Relaxed surfaces of Pd13Se2 (P-1)

Miller indices refer to the conventional cell with roughly a = 5.0 Å, b = 6.5 Å, c = 7.9 Å, alpha = 70.2°, beta = 78.7°, gamma = 81.9°. A slab's termination, or an adsorbate's site, needn't be the most stable one. Unless it was free, the lattice is the bulk crystal's, which may come from another functional.

A (001) slab with N added as an adsorbate (NPd13Se2), relaxed in RPBE with the first 8 atoms held:
16
Lattice="5.0255 0 0 0.9425 6.5367 0 0 0 20.3947" pbc="T T F"
Se 5.208 2.805 5.921
Pd 4.172 5.541 6.064
Pd 2.444 1.763 6.443
Pd 1.667 4.556 6.898
Pd 4.927 0.766 7.377
Pd 4.098 3.538 7.977
Pd 3.255 6.28 8.495
Pd 1.513 2.541 8.947
Pd 5.722 5.315 9.423
Pd 3.979 1.585 9.897
Pd 3.152 4.279 10.672
Pd 1.463 0.578 11.069
N 1.483 5.289 11.226
Pd 0.65 3.351 11.584
Pd 4.915 6.201 12.009
Se 3.343 2.162 12.183

A (001) slab (Pd13Se2), relaxed in RPBE with the first 8 atoms held:
15
Lattice="5.0255 0 0 0.9425 6.5367 0 0 0 20.3947" pbc="T T F"
Se 5.208 2.805 5.921
Pd 4.172 5.541 6.064
Pd 2.444 1.763 6.443
Pd 1.667 4.556 6.898
Pd 4.927 0.766 7.377
Pd 4.098 3.538 7.977
Pd 3.255 6.28 8.495
Pd 1.513 2.541 8.947
Pd 5.736 5.343 9.395
Pd 3.948 1.556 9.919
Pd 3.121 4.316 10.519
Pd 1.344 0.526 10.988
Pd 0.585 3.336 11.439
Pd 4.807 6.091 11.827
Se 2.818 2.271 11.974
